Tetragonal V4Mo3 from first principles

V4Mo3 was modelled from V4W3 (I4/mmm; itself a constructed crystal) by replacing W by Mo.

r2SCAN: meta-GGA DFT (VASP), gave the structure
PBEsol: plane-wave DFT (VASP), relaxed for itself
PET-OMAD-S: machine-learned potential, relaxed for itself

Computing times, on virtual CPUs of a shared AMD EPYC server
Method | k-points | One run
r2SCAN (VASP) | 12×12×12 | 3.4 min on 8 CPUs
PBEsol (VASP) | 12×12×12 | 2.1 min on 6 CPUs
OFR2 (VASP) | 12×12×12 | 1.8 min on 8 CPUs
PET-OMAD-S | n/a | under 1 s on 1 CPU
One run is the wall time to compute the 7-atom cell from scratch, at fixed geometry with those k-points, plus any analysis of its bands, orbitals and charges, which differs between methods.

The density of states is a broadened average over interpolated bands, and can be 20% or more from the value at the Fermi level itself.

{"space_group": "I4/mmm (No. 139)", "abc_angstrom": [3.057, 3.057, 21.317], "angles": [90, 90, 90], "sites": [["V", "4e", 0, 0, 0.1413], ["V", "4e", 0, 0, 0.4291], ["Mo", "2a", 0, 0, 0], ["Mo", "4e", 0, 0, 0.2874]]}

Method | Formation energy (eV/atom) | Volume per atom (Å³) | Bulk modulus (GPa) | Density of states at E_F (states/eV per atom)
r2SCAN | −0.099 | 14.23 | n/a | 0.99
PBEsol | −0.100 | 13.90 | n/a | 0.93
PET-OMAD-S | −0.099 | 13.91 | 205 | n/a

It has no band gap in r2SCAN, and the states at the Fermi level are mainly V d and Mo d.

At 0 K, PET-OMAD-S finds no imaginary vibration in a supercell of 28 atoms.